Relaxed structures from a DFT study of anatase TiO2 with 1 Ga for Ti and 1 interstitial Li in 16 formula units; lowest arrangement found, stress-free

They can include metastable forms, forms that only their symmetry keeps from distorting, and reference structures, such as a clean host or a free molecule. Many lattices were held, and may come from another functional. Learned potentials proposed many of the starting structures, and made any amorphous part.

A crystal, started in the anatase structure (GaLiTi15O32), loosely relaxed in PBEsol with the lattice free:
{"group": "Pm", "cell": {"a": 7.582, "b": 7.566, "c": 9.517, "beta": 90.08}, "sites": [["Ga", "1a", 0.5012, 0, 0.003], ["Li", "1a", 0.2502, 0, 0.7797], ["O", "1a", 0.0017, 0, 0.7928], ["O", "1a", 0.2446, 0, 0.039], ["O", "1a", 0.2487, 0, 0.4593], ["O", "1a", 0.497, 0, 0.7921], ["O", "1a", 0.4977, 0, 0.2123], ["O", "1a", 0.7481, 0, 0.4604], ["O", "1a", 0.7504, 0, 0.0455], ["O", "1a", 0.9984, 0, 0.2098], ["O", "1b", 0.0047, 0.5, 0.7913], ["O", "1b", 0.2467, 0.5, 0.0454], ["O", "1b", 0.2491, 0.5, 0.4607], ["O", "1b", 0.4937, 0.5, 0.79], ["O", "1b", 0.498, 0.5, 0.2105], ["O", "1b", 0.7476, 0.5, 0.4593], ["O", "1b", 0.7488, 0.5, 0.0449], ["O", "1b", 0.9981, 0.5, 0.2104], ["O", "2c", 0.2466, 0.2503, 0.2937], ["O", "2c", 0.2483, 0.2373, 0.7106], ["O", "2c", 0.4985, 0.2514, 0.5427], ["O", "2c", 0.4999, 0.2548, 0.9569], ["O", "2c", 0.7492, 0.2514, 0.7093], ["O", "2c", 0.7496, 0.2504, 0.2936], ["O", "2c", 0.9947, 0.2518, 0.9577], ["O", "2c", 0.9983, 0.2525, 0.5433], ["Ti", "1a", 0.2512, 0, 0.2474], ["Ti", "1a", 0.7467, 0, 0.2506], ["Ti", "1a", 0.9932, 0, 0.0053], ["Ti", "1b", 0.2483, 0.5, 0.2515], ["Ti", "1b", 0.4972, 0.5, 0.0039], ["Ti", "1b", 0.7482, 0.5, 0.251], ["Ti", "1b", 0.9976, 0.5, 0.0042], ["Ti", "2c", 0.2489, 0.2497, 0.4994], ["Ti", "2c", 0.5037, 0.254, 0.7529], ["Ti", "2c", 0.7474, 0.2499, 0.4989], ["Ti", "2c", 0.9939, 0.2545, 0.7505]]}

A crystal, started in the anatase structure (GaLiTi15O32), loosely relaxed in PBEsol with the lattice free:
{"group": "Pmm2", "cell": {"a": 7.568, "b": 7.572, "c": 9.532}, "sites": [["Ga", "1b", 0, 0.5, 0.0001], ["Li", "1b", 0, 0.5, 0.4961], ["O", "1a", 0, 0, 0.2085], ["O", "1a", 0, 0, 0.792], ["O", "1b", 0, 0.5, 0.2163], ["O", "1b", 0, 0.5, 0.7848], ["O", "1c", 0.5, 0, 0.2077], ["O", "1c", 0.5, 0, 0.7925], ["O", "1d", 0.5, 0.5, 0.2079], ["O", "1d", 0.5, 0.5, 0.7913], ["O", "2e", 0.248, 0, 0.5409], ["O", "2e", 0.2507, 0, 0.9574], ["O", "2f", 0.2421, 0.5, 0.5399], ["O", "2f", 0.2522, 0.5, 0.9563], ["O", "2g", 0, 0.2479, 0.0437], ["O", "2g", 0, 0.2564, 0.4599], ["O", "2h", 0.5, 0.2493, 0.0427], ["O", "2h", 0.5, 0.2529, 0.4593], ["O", "4i", 0.2512, 0.2458, 0.2933], ["O", "4i", 0.2541, 0.2489, 0.7068], ["Ti", "1a", 0, 0, 0.0006], ["Ti", "1c", 0.5, 0, 0.0002], ["Ti", "1d", 0.5, 0.5, 0.9993], ["Ti", "2e", 0.25, 0, 0.7527], ["Ti", "2f", 0.2499, 0.5, 0.7539], ["Ti", "2g", 0, 0.2497, 0.2459], ["Ti", "2h", 0.5, 0.2501, 0.2473], ["Ti", "4i", 0.2545, 0.2454, 0.5001]]}

A crystal, started in the anatase structure (GaLiTi15O32), loosely relaxed in PBEsol with the lattice free:
{"group": "Pmm2", "cell": {"a": 7.556, "b": 7.589, "c": 9.526}, "sites": [["Ga", "1a", 0, 0, 0.9983], ["Li", "1b", 0, 0.5, 0.4717], ["O", "1a", 0, 0, 0.209], ["O", "1a", 0, 0, 0.788], ["O", "1b", 0, 0.5, 0.2145], ["O", "1b", 0, 0.5, 0.7914], ["O", "1c", 0.5, 0, 0.2078], ["O", "1c", 0.5, 0, 0.7915], ["O", "1d", 0.5, 0.5, 0.2071], ["O", "1d", 0.5, 0.5, 0.7901], ["O", "2e", 0.2492, 0, 0.5399], ["O", "2e", 0.2526, 0, 0.9566], ["O", "2f", 0.237, 0.5, 0.5394], ["O", "2f", 0.251, 0.5, 0.9562], ["O", "2g", 0, 0.2527, 0.4583], ["O", "2g", 0, 0.2545, 0.0429], ["O", "2h", 0.5, 0.2511, 0.0422], ["O", "2h", 0.5, 0.2545, 0.4593], ["O", "4i", 0.2512, 0.2486, 0.2926], ["O", "4i", 0.254, 0.2505, 0.7063], ["Ti", "1b", 0, 0.5, 0.001], ["Ti", "1c", 0.5, 0, 0.9994], ["Ti", "1d", 0.5, 0.5, 0.0001], ["Ti", "2e", 0.2488, 0, 0.7538], ["Ti", "2f", 0.2509, 0.5, 0.7507], ["Ti", "2g", 0, 0.2452, 0.2444], ["Ti", "2h", 0.5, 0.2498, 0.2465], ["Ti", "4i", 0.2541, 0.2443, 0.5003]]}

A crystal, started in the anatase structure (GaLiTi15O32), loosely relaxed in PBEsol with the lattice free:
{"group": "Pm", "cell": {"a": 7.559, "b": 7.584, "c": 9.529, "beta": 90.0}, "sites": [["Ga", "1b", 0.7509, 0.5, 0.498], ["Li", "1a", 0.5011, 0, 0.7662], ["O", "1a", 0.0003, 0, 0.0418], ["O", "1a", 0.0017, 0, 0.4566], ["O", "1a", 0.2508, 0, 0.291], ["O", "1a", 0.2617, 0, 0.7093], ["O", "1a", 0.4996, 0, 0.4563], ["O", "1a", 0.501, 0, 0.0372], ["O", "1a", 0.74, 0, 0.71], ["O", "1a", 0.7505, 0, 0.2907], ["O", "1b", 0.0004, 0.5, 0.041], ["O", "1b", 0.0035, 0.5, 0.4557], ["O", "1b", 0.2509, 0.5, 0.291], ["O", "1b", 0.251, 0.5, 0.709], ["O", "1b", 0.4979, 0.5, 0.4564], ["O", "1b", 0.5009, 0.5, 0.0414], ["O", "1b", 0.7506, 0.5, 0.2876], ["O", "1b", 0.7511, 0.5, 0.7104], ["O", "2c", 0.0012, 0.2444, 0.7913], ["O", "2c", 0.0023, 0.2494, 0.2073], ["O", "2c", 0.2482, 0.2491, 0.5434], ["O", "2c", 0.2504, 0.2527, 0.9573], ["O", "2c", 0.4993, 0.249, 0.2071], ["O", "2c", 0.5004, 0.245, 0.792], ["O", "2c", 0.7511, 0.253, 0.9581], ["O", "2c", 0.7528, 0.2462, 0.5438], ["Ti", "1a", 0.0006, 0, 0.2483], ["Ti", "1a", 0.2492, 0, 0.4977], ["Ti", "1a", 0.5007, 0, 0.2486], ["Ti", "1a", 0.7518, 0, 0.4982], ["Ti", "1b", 0.2497, 0.5, 0.4963], ["Ti", "1b", 0.5028, 0.5, 0.2533], ["Ti", "1b", 0.9986, 0.5, 0.2513], ["Ti", "2c", 0.0001, 0.2509, 0.0027], ["Ti", "2c", 0.2454, 0.2552, 0.7493], ["Ti", "2c", 0.5017, 0.2538, 0.0028], ["Ti", "2c", 0.7551, 0.256, 0.747]]}

A crystal, started in the anatase structure (GaLiTi15O32), loosely relaxed in PBEsol with the lattice free:
{"group": "P-4m2", "cell": {"a": 7.572, "c": 9.532}, "sites": [["Ga", "1d", 0, 0, 0.5], ["Li", "1b", 0.5, 0.5, 0], ["O", "2e", 0, 0, 0.2892], ["O", "2f", 0.5, 0.5, 0.2897], ["O", "2g", 0, 0.5, 0.2916], ["O", "2g", 0, 0.5, 0.7086], ["O", "4j", 0, 0.252, 0.0402], ["O", "4j", 0, 0.2532, 0.4569], ["O", "4k", 0.2513, 0.5, 0.5431], ["O", "4k", 0.2574, 0.5, 0.9591], ["O", "8l", 0.2489, 0.2504, 0.7933], ["Ti", "1c", 0.5, 0.5, 0.5], ["Ti", "2g", 0, 0.5, 0.4979], ["Ti", "4h", 0.2445, 0.2445, 0], ["Ti", "4j", 0, 0.2479, 0.2547], ["Ti", "4k", 0.2477, 0.5, 0.7476]]}

A crystal, started in the anatase structure (GaLiTi15O32), relaxed in PBEsol with the lattice free:
{"group": "C2", "cell": {"a": 10.703, "b": 10.702, "c": 9.538, "beta": 90.03}, "sites": [["Ga", "2b", 0, 0.2548, 0.5], ["Li", "2b", 0, 0.003, 0.5], ["O", "4c", 0.0004, 0.0005, 0.2088], ["O", "4c", 0.0006, 0.5025, 0.7932], ["O", "4c", 0.0011, 0.2525, 0.2894], ["O", "4c", 0.0012, 0.7501, 0.7077], ["O", "4c", 0.1207, 0.8801, 0.5426], ["O", "4c", 0.1228, 0.1213, 0.4567], ["O", "4c", 0.1246, 0.1266, 0.0412], ["O", "4c", 0.1247, 0.376, 0.9589], ["O", "4c", 0.1251, 0.8767, 0.9584], ["O", "4c", 0.1253, 0.6261, 0.0416], ["O", "4c", 0.1257, 0.6282, 0.4575], ["O", "4c", 0.1272, 0.3769, 0.5432], ["O", "4c", 0.2483, 0.5002, 0.2918], ["O", "4c", 0.2486, 0.5024, 0.7081], ["O", "4c", 0.2489, 0.7509, 0.793], ["O", "4c", 0.2489, 0.7519, 0.207], ["Ti", "2a", 0, 0.0021, 0], ["Ti", "2a", 0, 0.5006, 0], ["Ti", "2b", 0, 0.7465, 0.5], ["Ti", "4c", 0.1243, 0.376, 0.7504], ["Ti", "4c", 0.1248, 0.129, 0.2494], ["Ti", "4c", 0.1249, 0.6261, 0.2472], ["Ti", "4c", 0.1261, 0.8757, 0.7527], ["Ti", "4c", 0.2441, 0.5004, 0.5013], ["Ti", "4c", 0.2493, 0.2514, 0.9989]]}

A crystal, started in the anatase structure (GaLiTi15O32), relaxed in r2SCAN+rVV10 with the lattice free:
{"group": "C2", "cell": {"a": 10.717, "b": 10.716, "c": 9.503, "beta": 90.04}, "sites": [["Ga", "2b", 0, 0.2544, 0.5], ["Li", "2b", 0, 0.003, 0.5], ["O", "4c", 0.0004, 0.5023, 0.7925], ["O", "4c", 0.0005, 0.0007, 0.2098], ["O", "4c", 0.0011, 0.7501, 0.7083], ["O", "4c", 0.0012, 0.2525, 0.2893], ["O", "4c", 0.1205, 0.8803, 0.5418], ["O", "4c", 0.1225, 0.1213, 0.4579], ["O", "4c", 0.1247, 0.1266, 0.0408], ["O", "4c", 0.1248, 0.3761, 0.9594], ["O", "4c", 0.125, 0.8768, 0.9588], ["O", "4c", 0.1252, 0.6264, 0.041], ["O", "4c", 0.1258, 0.6281, 0.4583], ["O", "4c", 0.1269, 0.3765, 0.5419], ["O", "4c", 0.2484, 0.5024, 0.7084], ["O", "4c", 0.2484, 0.5002, 0.2911], ["O", "4c", 0.249, 0.7511, 0.7921], ["O", "4c", 0.2492, 0.7519, 0.2076], ["Ti", "2a", 0, 0.0024, 0], ["Ti", "2a", 0, 0.5006, 0], ["Ti", "2b", 0, 0.7464, 0.5], ["Ti", "4c", 0.1237, 0.3756, 0.7499], ["Ti", "4c", 0.1251, 0.6262, 0.2472], ["Ti", "4c", 0.1251, 0.129, 0.2501], ["Ti", "4c", 0.1261, 0.8759, 0.7526], ["Ti", "4c", 0.244, 0.5001, 0.5014], ["Ti", "4c", 0.2492, 0.2515, 0.9989]]}

A crystal, started in the anatase structure (GaLiTi15O32), relaxed in LDA with the lattice free:
{"group": "C2", "cell": {"a": 10.62, "b": 10.62, "c": 9.448, "beta": 90.02}, "sites": [["Ga", "2b", 0, 0.2547, 0.5], ["Li", "2b", 0, 0.0031, 0.5], ["O", "4c", 0.0005, 0.0004, 0.2093], ["O", "4c", 0.0007, 0.5026, 0.7927], ["O", "4c", 0.0012, 0.2525, 0.2891], ["O", "4c", 0.0014, 0.75, 0.7081], ["O", "4c", 0.1204, 0.8805, 0.5423], ["O", "4c", 0.1225, 0.1213, 0.4575], ["O", "4c", 0.1246, 0.1266, 0.0408], ["O", "4c", 0.1246, 0.3759, 0.9592], ["O", "4c", 0.1252, 0.8768, 0.9589], ["O", "4c", 0.1253, 0.6261, 0.0411], ["O", "4c", 0.126, 0.6285, 0.4578], ["O", "4c", 0.1271, 0.3766, 0.5424], ["O", "4c", 0.2482, 0.5, 0.2914], ["O", "4c", 0.2486, 0.5024, 0.7082], ["O", "4c", 0.2487, 0.7508, 0.7926], ["O", "4c", 0.2488, 0.752, 0.2075], ["Ti", "2a", 0, 0.0021, 0], ["Ti", "2a", 0, 0.5006, 0], ["Ti", "2b", 0, 0.7469, 0.5], ["Ti", "4c", 0.1241, 0.3758, 0.7503], ["Ti", "4c", 0.1249, 0.6262, 0.2474], ["Ti", "4c", 0.1251, 0.1287, 0.2494], ["Ti", "4c", 0.1261, 0.8757, 0.7527], ["Ti", "4c", 0.2444, 0.5005, 0.5011], ["Ti", "4c", 0.2493, 0.2514, 0.9989]]}
